Relaxed structures from a DFT study of randomly placed W atoms on Al sites in RuAl (Pm-3m); 2.8 per 100 lattice sites, or 6% of the Al sites

They can include metastable forms, forms that only their symmetry keeps from distorting, and reference structures, such as a clean host or a free molecule. Many lattices were held, and may come from another functional. Learned potentials proposed many of the starting structures, and made any amorphous part.

A periodic cell (100 Al, 106 Ru and 6 W atoms), relaxed in PBEsol with the lattice free:
212
Lattice="-0.0014 -11.9311 5.9708 2.9838 -5.966 -11.9427 14.92 2.9844 2.9851" pbc="T T T"
Al 4.469 -7.455 -10.474
Ru 2.967 -8.958 -8.97
Ru 2.977 -5.963 -8.958
Ru 5.976 -5.959 -8.957
Ru 8.946 -5.957 -8.96
Ru 11.95 -5.968 -8.973
Ru 5.959 -8.956 -8.948
Al 4.453 -13.44 -7.486
Al 4.451 -10.464 -7.48
Al 7.469 -10.453 -7.483
W 4.457 -7.462 -7.523
Al 7.47 -7.459 -7.477
Al 10.454 -7.459 -7.486
Al 13.433 -7.467 -7.464
Al 7.458 -4.456 -7.473
W 10.477 -4.452 -7.488
Al 13.454 -4.48 -7.463
Al 16.397 -4.469 -7.471
Al 4.464 -4.447 -7.482
Ru 2.978 -14.914 -5.977
Ru 5.963 -14.9 -5.984
Ru 2.986 -11.928 -5.971
Ru 5.957 -11.921 -5.978
Ru 8.96 -11.941 -5.98
Ru 11.932 -11.938 -5.979
Ru 5.972 -8.955 -5.967
Ru 14.918 -8.955 -5.974
Ru 2.992 -8.944 -5.98
Ru 8.939 -8.949 -5.958
Ru 11.923 -8.941 -5.978
Ru 2.987 -5.961 -5.971
Ru 5.964 -5.97 -5.975
Ru 8.949 -5.965 -5.972
Ru 11.931 -5.969 -5.978
Ru 14.922 -5.978 -5.974
Ru 2.968 -2.992 -5.966
Ru 5.965 -2.999 -5.97
Ru 8.959 -2.989 -5.975
Ru 11.958 -2.986 -5.97
Ru 14.919 -2.98 -5.965
Al 4.474 -16.391 -4.485
Al 7.461 -16.381 -4.494
Al 4.462 -13.43 -4.48
Al 7.43 -13.432 -4.484
Al 10.458 -13.417 -4.482
Al 13.451 -13.387 -4.484
W 7.48 -10.525 -4.462
Al 4.451 -10.444 -4.474
Al 10.472 -10.447 -4.48
Al 13.42 -10.434 -4.481
Al 16.415 -10.434 -4.483
Al 4.456 -7.458 -4.471
Al 10.462 -7.459 -4.475
Al 13.439 -7.473 -4.464
Al 16.401 -7.466 -4.475
Al 4.477 -4.459 -4.472
Al 10.453 -4.466 -4.469
Al 13.43 -4.498 -4.483
Al 16.391 -4.479 -4.483
Al 7.465 -4.435 -4.458
Al 10.466 -1.502 -4.484
Al 13.443 -1.477 -4.468
Al 16.4 -1.483 -4.49
W 7.456 -7.414 -4.437
W 1.46 -4.454 -4.446
Ru 2.974 -14.919 -2.986
Ru 5.968 -14.908 -2.989
Ru 8.956 -14.893 -2.995
Ru 11.949 -14.912 -2.994
Ru 14.906 -14.902 -2.985
Ru 17.897 -14.904 -2.974
Ru 2.989 -11.933 -2.982
Ru 5.957 -11.926 -2.977
Ru 8.957 -11.942 -2.98
Ru 11.934 -11.939 -2.984
Ru 14.92 -11.916 -2.99
Ru 8.956 -8.955 -2.981
Ru 14.921 -8.956 -2.981
Ru 2.994 -8.944 -2.982
Ru 5.975 -8.95 -2.994
Ru 11.923 -8.949 -2.978
Ru 2.987 -5.957 -2.983
Ru 5.952 -5.959 -2.98
Ru 8.957 -5.961 -2.982
Ru 11.93 -5.964 -2.992
Ru 14.931 -5.965 -2.983
Ru 2.979 -2.973 -2.976
Ru 5.953 -2.974 -2.975
Ru 8.959 -2.973 -2.988
Ru 11.956 -2.984 -2.996
Ru 14.928 -2.98 -2.981
Al 4.467 -13.432 -1.486
Al 7.448 -13.428 -1.478
Al 10.467 -13.422 -1.474
Al 13.441 -13.408 -1.491
Al 16.389 -13.403 -1.506
Al 10.46 -10.455 -1.472
Al 1.49 -10.444 -1.495
Al 4.457 -10.446 -1.471
Al 7.462 -10.446 -1.465
Al 13.423 -10.442 -1.495
Al 16.414 -10.436 -1.488
Al 1.493 -7.467 -1.49
Al 4.467 -7.463 -1.461
Al 7.461 -7.455 -1.466
Al 13.432 -7.453 -1.498
Al 16.403 -7.468 -1.477
Al 10.461 -7.442 -1.481
Al 1.483 -4.468 -1.471
Al 4.464 -4.452 -1.465
Al 7.462 -4.457 -1.487
Al 13.43 -4.483 -1.502
Al 16.409 -4.487 -1.485
Al 10.467 -4.449 -1.479
Al 1.488 -1.476 -1.477
Al 4.478 -1.481 -1.468
Al 7.462 -1.503 -1.488
Al 10.461 -1.5 -1.494
Al 13.408 -1.486 -1.495
Ru 2.974 -11.94 0.003
Ru 5.96 -11.932 0.001
Ru 8.953 -11.947 0.002
Ru 11.946 -11.939 0.005
Ru 14.915 -11.921 0.006
Ru 2.972 -8.951 0.007
Ru 5.965 -8.948 -0.003
Ru 8.961 -8.947 -0.007
Ru 11.938 -8.943 -0.006
Ru 14.912 -8.949 0
Ru 2.972 -5.961 -0.007
Ru 5.972 -5.961 -0.012
Ru 8.956 -5.954 -0.013
Ru 11.945 -5.959 -0.003
Ru 14.918 -5.96 0.004
Ru 2.975 -2.984 0.009
Ru 5.97 -2.975 0.007
Ru 8.958 -2.972 0.003
Ru 11.96 -2.988 0.004
Ru 14.911 -2.985 0.01
Ru 2.99 0.005 0.014
Ru 5.971 0.007 0.01
Ru 8.961 -0.003 0.008
Ru 11.943 0.002 0.002
Ru 14.909 0.01 0.008
Al 1.485 -13.402 1.497
Al 4.468 -13.435 1.477
Al 7.443 -13.418 1.496
Al 1.488 -10.448 1.495
Al 4.466 -10.444 1.484
Al 7.462 -10.443 1.472
Al 10.451 -10.445 1.475
Al 13.411 -10.421 1.481
Al 16.409 -10.431 1.484
Al 1.486 -7.452 1.492
Al 7.463 -7.452 1.476
Al 13.428 -7.455 1.491
Al 4.463 -7.439 1.476
Al 10.457 -7.44 1.467
Al 1.482 -4.484 1.485
Al 4.489 -4.488 1.48
Al 7.46 -4.473 1.491
Al 10.445 -4.475 1.486
Al 13.421 -4.496 1.51
Al 4.461 -1.516 1.49
Al 7.459 -1.503 1.498
Al 10.477 -1.518 1.487
Al 13.42 -1.489 1.506
Al 10.463 1.493 1.489
Al 13.408 1.512 1.515
Ru 2.99 -11.94 2.987
Ru 5.958 -11.929 2.988
Ru 8.96 -11.934 2.983
Ru 11.936 -11.924 2.982
Ru 14.912 -11.916 2.986
Ru 2.983 -8.95 2.975
Ru 8.965 -8.95 2.972
Ru 14.913 -8.953 2.981
Ru 5.966 -8.947 2.976
Ru 11.924 -8.941 2.979
Ru 2.976 -5.96 2.986
Ru 5.973 -5.979 2.987
Ru 8.961 -5.975 2.972
Ru 11.933 -5.968 2.99
Ru 14.921 -5.972 2.992
Ru 5.963 -2.984 2.995
Ru 8.96 -2.978 2.98
Ru 11.935 -2.999 2.986
Ru 14.914 -2.989 2.975
Ru 11.927 -0.004 2.985
Ru 14.911 0.004 2.985
Al 1.489 -10.447 4.48
Al 4.46 -10.431 4.481
W 7.467 -10.444 4.459
Al 10.46 -10.442 4.48
Al 13.414 -10.425 4.479
Al 4.462 -7.455 4.46
Al 7.484 -7.46 4.453
Al 13.424 -7.466 4.476
Al 10.45 -7.45 4.477
Al 7.476 -4.481 4.457
Al 10.433 -4.476 4.479
Al 13.428 -4.477 4.476
Al 13.408 -1.508 4.457
Ru 14.913 -8.953 5.974
Ru 5.973 -8.931 5.963
Ru 8.962 -8.945 5.973
Ru 11.928 -8.941 5.97
Ru 11.941 -5.958 5.963
Ru 14.914 -5.974 5.962
Ru 14.91 -2.977 5.961
Al 7.462 -10.433 7.456
Al 13.423 -7.454 7.465

A periodic cell (100 Al, 106 Ru and 6 W atoms), relaxed in PBEsol with the lattice free:
212
Lattice="-2.9851 5.9714 -11.9326 2.9843 -11.9403 -5.965 -14.9165 -2.9832 -0.0012" pbc="T T T"
Al -13.408 -7.464 -16.403
Al -10.456 -7.465 -16.416
Al -7.458 -7.462 -16.425
Al -4.471 -7.474 -16.406
Al -7.46 -4.462 -16.42
Al -4.479 -4.459 -16.423
W -1.486 -4.474 -16.406
Ru -11.93 -8.966 -14.924
Ru -8.964 -8.967 -14.929
Ru -14.907 -5.958 -14.919
Ru -11.928 -5.955 -14.924
Ru -8.963 -5.96 -14.93
Ru -5.965 -5.969 -14.912
Ru -2.99 -5.967 -14.906
Ru 0.005 -5.971 -14.906
Ru -14.915 -2.989 -14.914
Ru -11.935 -2.973 -14.917
Ru -8.957 -2.979 -14.926
Ru -5.964 -2.978 -14.926
Ru -2.985 -2.975 -14.92
W -7.49 -7.463 -13.457
Al -13.403 -10.451 -13.417
Al -10.455 -10.443 -13.422
Al -10.462 -7.462 -13.43
Al -4.479 -7.479 -13.429
Al -1.485 -7.478 -13.438
Al -13.393 -7.446 -13.441
Al -13.407 -4.46 -13.41
Al -10.448 -4.463 -13.427
Al -4.488 -4.456 -13.439
Al -1.483 -4.462 -13.429
Al -7.473 -4.443 -13.446
Al -16.414 -1.502 -13.425
Al -13.427 -1.497 -13.419
Al -10.438 -1.496 -13.418
Al -7.46 -1.495 -13.422
Al -4.493 -1.488 -13.409
Al -1.49 -1.489 -13.417
Al -7.461 1.489 -13.42
Al -4.474 1.492 -13.42
Ru -2.987 -2.998 -11.954
Ru -11.93 -8.96 -11.929
Ru -8.95 -8.962 -11.935
Ru -5.971 -8.969 -11.93
Ru -2.984 -8.962 -11.917
Ru 0.012 -8.961 -11.931
Ru -14.908 -5.975 -11.95
Ru -11.922 -5.967 -11.939
Ru -8.945 -5.968 -11.944
Ru -5.969 -5.967 -11.938
Ru -2.987 -5.979 -11.935
Ru 0.004 -5.963 -11.945
Ru -14.921 -2.986 -11.924
Ru -11.933 -2.977 -11.924
Ru -8.957 -2.987 -11.927
Ru -5.972 -3 -11.925
Ru -14.923 -0.006 -11.937
Ru -11.936 0.001 -11.935
Ru -8.949 0 -11.932
Ru -5.963 0 -11.925
Ru -2.985 -0.003 -11.935
Ru -17.895 2.979 -11.934
Ru -14.926 2.986 -11.945
Ru -11.945 2.993 -11.937
Ru -8.947 2.991 -11.933
Ru -5.966 2.994 -11.94
Ru -2.978 2.996 -11.943
Al -13.424 -4.489 -10.453
Al -10.453 -4.489 -10.452
Al -13.428 -1.492 -10.456
Al -10.442 -1.486 -10.452
Al -7.461 -1.497 -10.455
Al -1.508 -1.521 -10.461
Al -16.412 1.496 -10.454
Al -13.447 1.485 -10.472
Al -10.446 1.511 -10.482
Al -7.444 1.492 -10.462
Al -4.455 1.51 -10.453
Al -10.457 -10.45 -10.414
Al -4.467 -10.472 -10.414
Al -13.404 -10.431 -10.422
Al -7.474 -10.435 -10.404
Al -10.451 -7.459 -10.435
Al -7.485 -7.455 -10.426
W -4.523 -7.466 -10.419
W -1.416 -7.456 -10.443
Al -13.411 -7.445 -10.445
Al -7.471 -4.468 -10.442
Al -4.456 -4.456 -10.448
Al -1.485 -4.452 -10.446
Al -4.468 -1.502 -10.449
Al -1.502 1.491 -10.449
Al -4.476 4.458 -10.434
Ru -8.956 -11.942 -8.95
Ru -8.947 -5.954 -8.952
Ru -2.981 -5.966 -8.956
Ru -14.917 -2.996 -8.959
Ru -11.931 -2.983 -8.952
Ru -14.919 -0.004 -8.956
Ru -11.937 0.009 -8.96
Ru -8.958 0.012 -8.962
Ru -5.961 -0.003 -8.958
Ru -2.98 -0.01 -8.962
Ru -11.944 -11.945 -8.94
Ru -5.973 -11.93 -8.944
Ru -5.964 -8.954 -8.939
Ru 0.006 -8.954 -8.927
Ru -11.94 -8.939 -8.941
Ru -8.949 -8.944 -8.946
Ru -2.98 -8.949 -8.948
Ru -14.915 -5.968 -8.949
Ru -11.933 -5.956 -8.948
Ru -5.965 -5.95 -8.95
Ru 0.002 -5.951 -8.943
Ru -8.962 -2.979 -8.948
Ru -5.971 -2.99 -8.944
Ru -2.989 -2.998 -8.944
Ru -8.957 2.975 -8.95
Ru -5.971 2.978 -8.941
Ru -2.967 2.992 -8.943
Al -10.436 -13.434 -7.466
Al 1.513 -10.469 -7.453
Al -13.409 -10.43 -7.455
Al -10.434 -10.431 -7.474
Al -10.442 -7.445 -7.46
Al -1.5 -7.442 -7.451
Al -13.423 -4.491 -7.456
Al -10.443 -4.485 -7.455
W -13.432 -1.5 -7.457
Al -10.444 -1.484 -7.457
W -7.454 -1.486 -7.453
Al -4.456 -1.49 -7.456
Al -1.5 -1.504 -7.459
Al -10.463 1.476 -7.476
Al -7.461 1.486 -7.476
Al -4.457 1.485 -7.478
Al -1.494 1.466 -7.477
Al -7.481 -10.46 -7.438
Al -4.479 -10.468 -7.434
Al -1.486 -10.464 -7.443
Al -7.47 -7.45 -7.449
Al -4.481 -7.451 -7.435
Al -13.405 -7.437 -7.434
Al -7.482 -4.47 -7.437
Al -4.478 -4.462 -7.439
Al -1.485 -4.451 -7.439
Ru -11.923 -11.937 -5.965
Ru -8.966 -11.941 -5.965
Ru -5.972 -11.942 -5.953
Ru -2.972 -11.945 -5.953
Ru 0.005 -11.949 -5.96
Ru -11.927 -8.953 -5.963
Ru -2.977 -8.95 -5.985
Ru -8.959 -8.942 -5.969
Ru -5.97 -8.948 -5.98
Ru 0.008 -8.95 -5.98
Ru -11.927 -5.957 -5.954
Ru -8.956 -5.961 -5.955
Ru -5.97 -5.956 -5.97
Ru -2.983 -5.962 -5.975
Ru 0.003 -5.97 -5.975
Ru -14.918 -2.994 -5.964
Ru -11.923 -2.987 -5.959
Ru -8.965 -2.976 -5.954
Ru -5.969 -2.979 -5.955
Ru -2.992 -2.983 -5.954
Ru -0.001 -2.973 -5.953
Ru -14.925 -0.009 -5.964
Ru -11.937 0.008 -5.965
Ru -8.96 0.022 -5.963
Ru -5.962 0.016 -5.968
Ru -2.98 0.006 -5.963
Al -10.431 -10.433 -4.477
Al -7.476 -10.425 -4.498
Al -13.425 -7.464 -4.477
Al -10.441 -7.463 -4.472
Al -7.457 -7.456 -4.484
Al -4.473 -7.462 -4.481
Al -1.498 -7.455 -4.484
Al 1.495 -7.444 -4.478
Al -13.42 -4.484 -4.463
Al -7.464 -4.484 -4.465
Al -4.464 -4.493 -4.46
Al -1.49 -4.484 -4.475
Al -13.427 -1.494 -4.459
Al -10.444 -1.48 -4.458
Al -7.461 -1.48 -4.457
Al -4.471 -1.486 -4.463
Al -1.511 -1.502 -4.455
Al -4.45 1.484 -4.454
Al -1.489 1.48 -4.463
Al -10.437 -4.5 -4.439
Ru -11.932 -5.985 -2.98
Ru -8.944 -5.978 -2.971
Ru -5.968 -5.975 -2.98
Ru -2.981 -5.974 -2.978
Ru -0.003 -5.98 -2.981
Ru -14.911 -2.994 -2.985
Ru -11.93 -2.986 -2.988
Ru -8.948 -2.984 -2.984
Ru -5.97 -2.991 -2.993
Ru -2.986 -2.994 -2.979
Ru 0 -2.995 -2.985
Ru -5.962 0.011 -2.98
Ru -2.98 0.001 -2.967
Al -13.409 -4.491 -1.511
Al -10.442 -4.481 -1.493
Al -7.457 -4.473 -1.489
Al -10.447 -1.485 -1.494
Al -7.459 -1.485 -1.494
Al -4.49 -1.504 -1.505
Al -1.488 -1.502 -1.498

A periodic cell (100 Al, 106 Ru and 6 W atoms), relaxed in PBEsol with the lattice free:
212
Lattice="0.0002 -5.9643 11.9236 -8.9552 8.956 5.9665 -11.9416 -8.9555 -2.9857" pbc="T T T"
Al -13.43 -7.458 -1.493
Al -10.461 -7.473 -1.483
Ru -11.947 -8.953 0.009
Ru -14.931 -5.966 -0.002
Ru -11.94 -5.975 0.007
Ru -8.955 -5.975 -0.001
Ru -8.959 -2.98 0.004
Ru -5.958 -2.978 0.002
Al -13.441 -7.451 1.483
Al -10.448 -7.465 1.492
Al -16.423 -4.469 1.486
Al -13.44 -4.475 1.488
Al -10.456 -4.474 1.5
Al -7.461 -4.476 1.508
Al -4.463 -4.48 1.497
Al -13.429 -1.497 1.489
Al -10.468 -1.469 1.504
Al -7.465 -1.48 1.5
Al -4.455 -1.475 1.509
Al -1.487 -1.489 1.497
Al -4.473 1.496 1.494
Ru -11.951 -8.954 2.978
Ru -8.966 -8.956 2.98
Ru -14.942 -5.973 2.977
Ru -11.947 -5.973 2.979
Ru -8.956 -5.968 2.971
Ru -5.968 -5.976 2.965
Ru -17.923 -2.971 2.977
Ru -14.932 -2.972 2.977
Ru -11.95 -2.979 2.982
Ru -8.953 -2.972 2.971
Ru -5.965 -2.976 2.962
Ru -2.977 -2.982 2.982
Ru -17.914 -0.004 2.986
Ru -14.924 0.004 2.98
Ru -11.955 0.008 2.997
Ru -8.956 0.009 2.993
Ru -5.969 0.006 2.98
Ru -2.982 0.008 2.995
Ru -8.957 2.991 2.98
Ru -5.976 2.994 2.979
W -13.447 -10.471 4.445
Al -10.448 -10.456 4.43
Al -13.453 -4.481 4.444
Al -10.448 -4.455 4.427
Al -7.449 -4.483 4.437
Al -4.481 -4.476 4.428
Al -10.447 -7.45 4.453
Al -7.468 -7.465 4.45
Al -13.44 -7.446 4.457
Al -16.434 -4.456 4.451
Al -19.423 -1.506 4.493
Al -16.416 -1.501 4.484
Al -13.43 -1.507 4.483
Al -10.448 -1.491 4.455
Al -7.452 -1.493 4.461
Al -4.486 -1.491 4.462
Al -1.496 -1.492 4.457
Al -16.416 1.479 4.485
Al -13.434 1.503 4.469
Al -10.45 1.504 4.464
Al -7.452 1.511 4.457
Al -4.495 1.511 4.457
Al -13.393 4.481 4.497
Al -10.45 4.476 4.474
Al -7.469 4.485 4.472
Ru -8.961 -5.948 5.949
Ru -5.972 -2.997 5.948
Ru -11.935 -11.934 5.952
Ru -14.935 -8.954 5.956
Ru -11.94 -8.95 5.953
Ru -8.974 -8.95 5.961
Ru -14.937 -5.972 5.958
Ru -11.94 -5.956 5.953
Ru -5.965 -5.959 5.954
Ru -17.912 -2.983 5.961
Ru -14.923 -2.996 5.959
Ru -11.939 -2.996 5.958
Ru -8.948 -2.991 5.954
Ru -2.993 -2.991 5.952
Ru -17.911 0.002 5.957
Ru -14.914 0.005 5.957
Ru -11.937 0.001 5.962
Ru -8.947 0.005 5.957
Ru -5.972 0.004 5.953
Ru -2.996 0.002 5.963
Ru -14.917 2.986 5.966
Ru -11.939 2.976 5.97
Ru -8.952 2.983 5.962
Ru -5.974 2.995 5.959
Ru -11.935 5.975 5.976
Ru -8.96 5.967 5.967
Ru -8.952 8.948 5.975
Al -10.456 -10.447 7.45
Al -10.447 -7.432 7.449
W -7.457 -7.429 7.427
Al -4.448 -7.444 7.437
Al -19.4 -1.492 7.445
Al -4.512 -1.508 7.439
Al -4.493 1.496 7.445
Al -13.427 -10.457 7.463
Al -16.446 -7.45 7.467
W -13.445 -7.437 7.466
Al -16.423 -4.466 7.454
Al -13.444 -4.466 7.455
Al -10.443 -4.477 7.451
Al -7.453 -4.463 7.455
Al -4.481 -4.472 7.452
Al -1.493 -4.495 7.454
Al -16.415 -1.491 7.457
Al -13.446 -1.495 7.454
W -10.436 -1.491 7.45
Al -7.442 -1.493 7.453
Al -16.416 1.477 7.461
Al -13.425 1.479 7.468
Al -10.437 1.505 7.452
Al -7.447 1.498 7.453
Al -10.445 4.474 7.459
Al -7.464 4.478 7.458
Ru -11.926 -11.937 8.938
Ru -8.959 -11.935 8.944
Ru -14.927 -8.954 8.934
Ru -8.963 -8.952 8.948
Ru -5.964 -8.953 8.944
Ru -11.924 -8.948 8.931
Ru -8.957 -5.958 8.946
Ru -5.964 -5.975 8.945
Ru -2.992 -5.952 8.947
Ru -11.934 -5.95 8.946
Ru -17.92 -2.987 8.94
Ru -11.933 -2.993 8.94
Ru -8.947 -2.993 8.95
Ru -2.989 -2.979 8.945
Ru -11.93 0.002 8.944
Ru -8.944 0.004 8.947
Ru -5.964 0.005 8.947
Ru -11.935 2.975 8.942
Ru -8.948 2.976 8.942
Ru -5.956 2.988 8.938
Ru -17.903 -5.964 8.958
Ru -14.933 -5.966 8.958
Ru -14.922 -2.991 8.953
Ru -5.967 -2.998 8.952
Ru -14.917 0.001 8.953
Ru -8.958 5.962 8.957
Al -13.427 -10.448 10.441
Al -16.427 -7.47 10.432
Al -13.415 -7.477 10.432
Al -4.459 -7.451 10.441
Al -10.452 -7.446 10.446
Al -7.463 -7.441 10.444
Al -19.409 -4.481 10.424
Al -16.436 -4.451 10.436
Al -13.439 -4.476 10.448
Al -1.489 -4.48 10.443
Al -16.421 -1.489 10.419
Al -13.417 -1.492 10.415
Al -10.443 -1.492 10.449
Al -7.449 -1.491 10.44
Al -4.49 -1.497 10.44
Al -13.436 1.507 10.439
Al -10.446 1.505 10.444
Al -10.448 4.465 10.424
Al -7.442 4.458 10.424
Al -10.473 -10.455 10.466
W -7.458 -10.438 10.472
Al -10.445 -4.454 10.474
Al -7.445 -4.482 10.463
Al -4.474 -4.474 10.47
Al -7.444 1.509 10.452
Ru -14.927 -8.944 11.912
Ru -11.935 -8.947 11.925
Ru -17.921 -5.977 11.918
Ru -14.929 -5.973 11.913
Ru -11.948 -5.967 11.916
Ru -8.956 -5.969 11.927
Ru -5.961 -5.978 11.931
Ru -2.979 -5.964 11.93
Ru -17.93 -2.979 11.934
Ru -14.928 -2.974 11.933
Ru -11.947 -2.974 11.921
Ru -8.948 -2.975 11.928
Ru -5.971 -2.977 11.936
Ru -2.98 -2.971 11.926
Ru -14.924 0.005 11.93
Ru -11.942 0.007 11.912
Ru -8.956 0.004 11.914
Ru -5.964 -0.001 11.931
Ru -11.948 3.007 11.919
Ru -8.955 2.995 11.922
Ru -8.957 5.962 11.913
Al -16.42 -7.477 13.411
Al -19.422 -4.501 13.417
W -16.421 -4.501 13.398
Al -13.41 -4.481 13.399
Al -10.451 -4.469 13.415
Al -7.464 -4.474 13.412
Al -16.427 -1.481 13.403
Al -13.416 -1.481 13.408
Al -10.454 -1.483 13.414
Al -7.468 -1.48 13.413
Al -4.486 -1.495 13.429
Al -10.452 1.498 13.41
Al -7.482 1.483 13.399
Ru -14.924 -2.969 14.905
Ru -11.952 -2.977 14.905
Ru -11.949 0.009 14.908
Ru -8.963 0.004 14.907
Ru -5.978 0.013 14.909
Ru -8.953 2.989 14.904
Al -10.45 1.504 16.395
Al -7.479 1.492 16.398
